Relaxed structures: P213 RhSi(110) on P21/c La2SiO5(010)

4 cells of RhSi(110) on 2 of La2SiO5(010), with [001] along [100]; the film is strained by +0.7% and −1.1% in the plane and +0.4% along its normal. The learned potential PET-MAD placed the film on the substrate, for up to three pairs of terminations. DFT then relaxed up to 6 Å on each side of the interface, with the rest of the substrate held and the rest of the film rigid, and the same atoms of each slab alone.

The interface (40 La, 100 O, 64 Rh and 84 Si atoms), relaxed in r2SCAN+rVV10:
288
Lattice="-2.962 8.7938 0 -14.0234 0 0 0 0 46.08" pbc="T T F"
O -14.304 3.738 6.936
O -7.292 3.738 6.936
O -14.206 1.078 7.723
O -7.194 1.078 7.723
O -12.997 7.808 7.732
O -5.986 7.808 7.732
La -15.125 8.633 7.78
La -8.114 8.633 7.78
La -13.105 5.48 7.983
La -6.093 5.48 7.983
Si -14.403 2.646 8.09
Si -7.391 2.646 8.09
O -15.271 6.298 8.168
O -8.259 6.298 8.168
O -10.758 5.423 8.52
O -3.746 5.423 8.52
O -8.732 2.623 9.089
O -1.72 2.623 9.089
O -13.217 3.132 9.148
O -6.206 3.132 9.148
Si -9.469 6.111 9.238
Si -2.457 6.111 9.238
La -8.865 0.142 9.415
La -1.853 0.142 9.415
O -11.228 0.94 9.537
O -4.216 0.94 9.537
O -9.674 7.703 9.65
O -2.663 7.703 9.65
La -10.927 3.392 9.929
La -3.915 3.392 9.929
O -9.116 5.214 10.538
O -2.104 5.214 10.538
O -12.694 5.254 10.574
O -5.683 5.254 10.574
La -14.498 3.397 11.296
La -7.487 3.397 11.296
O -13.076 7.767 11.432
O -6.064 7.767 11.432
La -12.448 0.075 11.48
La -5.437 0.075 11.48
O -7.677 0.999 11.457
O -0.666 0.999 11.457
O -12.306 2.571 11.908
O -5.294 2.571 11.908
Si -12.902 6.204 11.853
Si -5.89 6.204 11.853
O -9.832 3.191 12.172
O -2.82 3.191 12.172
O -14.154 5.59 12.712
O -7.142 5.59 12.712
Si -11.109 2.626 13.016
Si -4.097 2.626 13.016
O -11.675 6.218 12.962
O -4.664 6.218 12.962
O -10.912 1.05 13.425
O -3.9 1.05 13.425
O -16.326 7.8 13.38
O -9.314 7.8 13.38
La -11.579 8.693 13.366
La -4.567 8.693 13.366
La -9.478 5.372 13.586
La -2.466 5.372 13.586
O -14.853 3.582 14.326
O -11.347 3.582 14.287
O -7.841 3.582 14.326
O -4.335 3.582 14.287
La -12.984 5.372 15.027
La -5.972 5.372 15.027
O -7.406 1.05 15.188
O -0.394 1.05 15.188
O -12.82 7.8 15.234
O -5.808 7.8 15.234
La -15.085 8.693 15.247
La -8.073 8.693 15.247
Si -14.614 2.626 15.597
Si -7.603 2.626 15.597
O -15.181 6.218 15.651
O -8.17 6.218 15.651
O -10.648 5.59 15.901
O -3.637 5.59 15.901
O -13.349 3.204 16.463
O -6.337 3.204 16.463
O -8.816 2.575 16.713
O -1.804 2.575 16.713
Si -9.383 6.167 16.767
Si -2.371 6.167 16.767
La -8.912 0.101 17.117
La -1.9 0.101 17.117
O -11.177 0.994 17.13
O -4.165 0.994 17.13
O -16.591 7.744 17.175
O -9.579 7.744 17.175
La -11.013 3.422 17.337
La -4.002 3.422 17.337
O -9.144 5.212 18.038
O -2.132 5.212 18.038
O -12.65 5.212 18.077
O -5.638 5.212 18.077
La -14.519 3.422 18.778
La -7.508 3.422 18.778
O -13.085 7.744 18.939
O -6.074 7.744 18.939
La -12.418 0.101 18.998
La -5.406 0.101 18.998
O -7.671 0.994 18.984
O -0.659 0.994 18.984
Si -12.888 6.167 19.348
Si -5.877 6.167 19.348
O -12.322 2.575 19.402
O -5.31 2.575 19.402
O -9.843 3.204 19.652
O -2.831 3.204 19.652
O -14.162 5.602 20.193
O -7.149 5.574 20.205
O -11.667 6.221 20.448
Si -11.097 2.609 20.507
Si -4.099 2.627 20.515
O -4.704 6.245 20.493
O -16.366 7.79 20.83
O -10.902 1.044 20.924
O -9.255 7.802 20.949
La -11.569 8.7 20.944
La -4.547 8.735 20.901
O -3.933 1.064 20.988
La -2.508 5.356 20.988
La -9.482 5.394 21.09
O -14.908 3.517 21.683
O -4.319 3.651 21.719
O -11.282 3.587 21.777
O -7.855 3.587 21.937
La -13.063 5.382 22.437
La -6.022 5.336 22.497
O -7.307 1.005 22.741
O -14.321 1.065 22.681
O -12.782 7.788 22.799
La -15.101 8.648 22.8
O -5.786 7.862 22.857
La -8.06 8.685 22.854
Si -14.62 2.656 23.028
O -15.293 6.14 23.025
Si -7.477 2.597 23.177
O -10.719 5.721 23.318
O -8.235 6.29 23.323
O -3.767 5.484 23.449
O -6.071 3.162 23.782
O -13.357 3.377 23.757
O -1.916 2.438 23.996
Si -2.466 6.173 24.131
O -11.019 1.071 24.322
O -8.671 2.488 24.264
La -10.908 3.302 24.334
Si -9.504 6.099 24.347
O -2.697 7.713 24.474
La -1.74 0.08 24.67
La -9.002 0.179 24.754
La -3.917 3.329 24.764
O -4.136 0.815 24.977
O -9.743 7.573 25.096
O -2.132 5.19 25.379
O -9.512 4.957 25.458
Si -4.446 0.575 26.627
Si -5.968 5.045 26.672
Si -13.689 7.076 26.68
Si -12.378 2.716 26.852
Si -9.687 7.584 26.893
Si -1.944 5.309 27.06
Rh -12.038 0.346 27.241
Rh -5.744 2.562 27.261
Si -8.085 3.077 27.332
Rh -13.566 4.76 27.314
Rh -7.312 7.027 27.253
Si -0.338 0.964 27.406
Rh -9.315 5.138 27.7
Rh -7.818 0.702 27.849
Rh -1.601 2.934 27.911
Rh -3.059 7.307 27.942
Rh -11.717 6.862 28.027
Rh -2.51 0.222 28.065
Rh -10.249 2.468 28.125
Rh -4.013 4.628 28.078
Si -10.03 0.104 28.596
Si -11.498 4.526 28.626
Si -3.769 2.308 28.655
Si -5.265 6.695 28.651
Rh -5.23 0.292 28.916
Rh -6.771 4.658 28.913
Rh -14.468 6.877 28.917
Rh -13.057 2.439 29.026
Si -8.172 6.58 29.41
Si -6.67 2.165 29.471
Si -14.44 4.397 29.476
Si -15.886 8.766 29.458
Si -9 3.839 29.814
Si -10.477 8.213 29.831
Si -1.26 1.628 29.886
Si -2.743 6.012 29.873
Rh -8.885 1.441 30.448
Rh -10.346 5.841 30.408
Si -11.248 2.12 30.53
Rh -2.647 3.658 30.482
Si -5.009 4.306 30.497
Si -12.729 6.516 30.49
Rh -4.132 8.059 30.478
Si -6.485 8.698 30.504
Rh -4.839 1.891 31.164
Rh -12.577 4.126 31.167
Rh -6.319 6.286 31.156
Rh -14.064 8.494 31.161
Rh -13.419 1.346 31.54
Rh -7.163 3.551 31.495
Rh -14.907 5.753 31.503
Rh -8.639 7.935 31.485
Si -6.99 1.187 32.134
Rh -2.2 1.336 32.134
Si -14.742 3.386 32.134
Rh -9.952 3.534 32.134
Si -8.471 5.584 32.134
Rh -3.681 5.733 32.134
Si -16.223 7.783 32.134
Rh -11.433 7.931 32.134
Si -9.818 1.108 32.736
Si -3.547 3.306 32.736
Si -11.299 5.505 32.736
Si -5.028 7.703 32.736
Si -4.367 0.555 33.18
Si -12.119 2.754 33.18
Si -5.848 4.952 33.18
Si -13.6 7.151 33.18
Rh -11.999 0.361 33.786
Si -0.387 1.032 33.79
Rh -5.728 2.56 33.786
Si -8.139 3.231 33.79
Rh -13.48 4.758 33.786
Si -1.868 5.429 33.79
Rh -7.209 6.957 33.786
Si -9.62 7.628 33.79
Rh -7.947 0.809 34.402
Rh -1.676 3.008 34.402
Rh -9.428 5.206 34.402
Rh -3.157 7.405 34.402
Rh -2.517 0.258 34.761
Rh -10.27 2.456 34.761
Rh -3.998 4.654 34.761
Rh -11.751 6.853 34.761
Si -10.129 0.058 35.432
Rh -5.314 0.259 35.427
Si -3.858 2.256 35.432
Rh -13.066 2.457 35.427
Si -11.61 4.455 35.432
Rh -6.795 4.656 35.427
Si -5.339 6.653 35.432
Rh -14.547 6.854 35.427
Si -6.659 2.188 36.038
Si -14.411 4.386 36.038
Si -8.14 6.585 36.038
Si -15.892 8.783 36.038
Si -1.248 1.611 36.461
Si -9 3.81 36.461
Si -2.729 6.008 36.461
Si -10.481 8.207 36.461
Rh -8.931 1.413 36.977
Rh -2.66 3.612 36.977
Rh -10.412 5.81 36.977
Rh -4.141 8.009 36.977
Si -11.329 2.106 37.282
Si -5.058 4.304 37.282
Si -12.81 6.503 37.282
Si -6.539 8.701 37.282
Rh -4.822 1.887 37.809
Rh -12.574 4.085 37.809
Rh -6.303 6.284 37.809
Rh -14.055 8.482 37.809
Rh -13.449 1.236 37.991
Rh -7.177 3.434 37.991
Rh -14.93 5.633 37.991
Rh -8.658 7.831 37.991
Si -6.951 1.099 38.587
Si -14.703 3.298 38.587
Si -8.432 5.496 38.587
Si -16.184 7.695 38.587
Rh -2.164 1.383 38.682
Rh -9.916 3.581 38.682
Rh -3.645 5.78 38.682
Rh -11.397 7.978 38.682
Si -9.757 1.163 39.207
Si -3.486 3.362 39.207
Si -11.238 5.56 39.207
Si -4.967 7.759 39.207

The strained slab of P213 RhSi(110) alone (64 Rh and 64 Si atoms), relaxed in r2SCAN+rVV10:
128
Lattice="-2.962 8.7938 0 -14.0234 0 0 0 0 25.6" pbc="T T F"
Si -4.483 0.541 6.533
Si -12.235 2.74 6.533
Si -5.964 4.938 6.533
Si -13.716 7.136 6.533
Rh -12.052 0.359 7.067
Si -0.386 0.937 7.079
Rh -5.78 2.557 7.067
Si -8.139 3.136 7.079
Rh -13.533 4.756 7.067
Si -1.867 5.334 7.079
Rh -7.262 6.954 7.067
Si -9.62 7.532 7.079
Rh -7.858 0.728 7.758
Rh -1.587 2.926 7.758
Rh -9.339 5.125 7.758
Rh -3.068 7.323 7.758
Rh -2.514 0.228 7.94
Rh -10.266 2.427 7.94
Rh -3.995 4.625 7.94
Rh -11.747 6.824 7.94
Si -10.055 0.093 8.476
Si -3.784 2.292 8.477
Si -11.536 4.49 8.477
Si -5.265 6.688 8.477
Rh -5.264 0.236 8.769
Rh -13.017 2.434 8.769
Rh -6.745 4.633 8.769
Rh -14.497 6.831 8.768
Si -6.671 2.179 9.266
Si -14.423 4.377 9.266
Si -8.152 6.576 9.266
Si -15.904 8.774 9.266
Si -1.254 1.605 9.694
Si -9.006 3.803 9.694
Si -2.735 6.002 9.694
Si -10.487 8.2 9.694
Rh -8.9 1.445 10.322
Si -11.259 2.103 10.327
Rh -2.629 3.644 10.322
Si -4.988 4.301 10.327
Rh -10.381 5.842 10.322
Si -12.74 6.5 10.327
Rh -4.11 8.041 10.322
Si -6.469 8.698 10.327
Rh -4.838 1.885 10.985
Rh -12.59 4.084 10.985
Rh -6.319 6.282 10.985
Rh -14.071 8.481 10.985
Rh -13.428 1.338 11.346
Rh -7.157 3.536 11.346
Rh -14.909 5.735 11.346
Rh -8.638 7.933 11.346
Si -6.993 1.175 11.973
Rh -2.203 1.323 11.972
Si -14.745 3.373 11.973
Rh -9.956 3.522 11.972
Si -8.474 5.572 11.973
Rh -3.684 5.72 11.972
Si -16.226 7.77 11.973
Rh -11.437 7.919 11.972
Si -9.821 1.095 12.575
Si -3.55 3.294 12.575
Si -11.302 5.492 12.575
Si -5.031 7.691 12.575
Si -4.37 0.543 13.018
Si -12.122 2.741 13.018
Si -5.851 4.94 13.018
Si -13.603 7.138 13.018
Rh -12.002 0.349 13.624
Si -0.39 1.02 13.629
Rh -5.731 2.547 13.624
Si -8.142 3.218 13.629
Rh -13.483 4.745 13.624
Si -1.871 5.417 13.629
Rh -7.212 6.944 13.624
Si -9.623 7.615 13.629
Rh -7.951 0.797 14.24
Rh -1.679 2.995 14.24
Rh -9.432 5.194 14.24
Rh -3.16 7.392 14.24
Rh -2.521 0.245 14.599
Rh -10.273 2.443 14.599
Rh -4.002 4.642 14.599
Rh -11.754 6.84 14.599
Si -10.133 0.045 15.27
Rh -5.317 0.246 15.265
Si -3.861 2.243 15.27
Rh -13.069 2.444 15.265
Si -11.614 4.442 15.27
Rh -6.798 4.643 15.265
Si -5.342 6.64 15.27
Rh -14.55 6.841 15.265
Si -6.662 2.175 15.876
Si -14.414 4.374 15.876
Si -8.143 6.572 15.876
Si -15.895 8.771 15.876
Si -1.251 1.599 16.299
Si -9.003 3.797 16.299
Si -2.732 5.996 16.299
Si -10.484 8.194 16.299
Rh -8.934 1.401 16.815
Rh -2.663 3.599 16.815
Rh -10.415 5.798 16.815
Rh -4.144 7.996 16.815
Si -11.333 2.093 17.12
Si -5.062 4.292 17.12
Si -12.814 6.49 17.12
Si -6.543 8.689 17.12
Rh -4.826 1.874 17.648
Rh -12.578 4.072 17.648
Rh -6.307 6.271 17.648
Rh -14.059 8.469 17.648
Rh -13.452 1.223 17.829
Rh -7.181 3.421 17.829
Rh -14.933 5.62 17.829
Rh -8.662 7.818 17.829
Si -6.954 1.087 18.425
Si -14.707 3.285 18.425
Si -8.435 5.484 18.425
Si -16.187 7.682 18.425
Rh -2.167 1.37 18.52
Rh -9.919 3.569 18.52
Rh -3.648 5.767 18.52
Rh -11.4 7.965 18.52
Si -9.76 1.151 19.045
Si -3.489 3.349 19.045
Si -11.241 5.548 19.045
Si -4.97 7.746 19.045
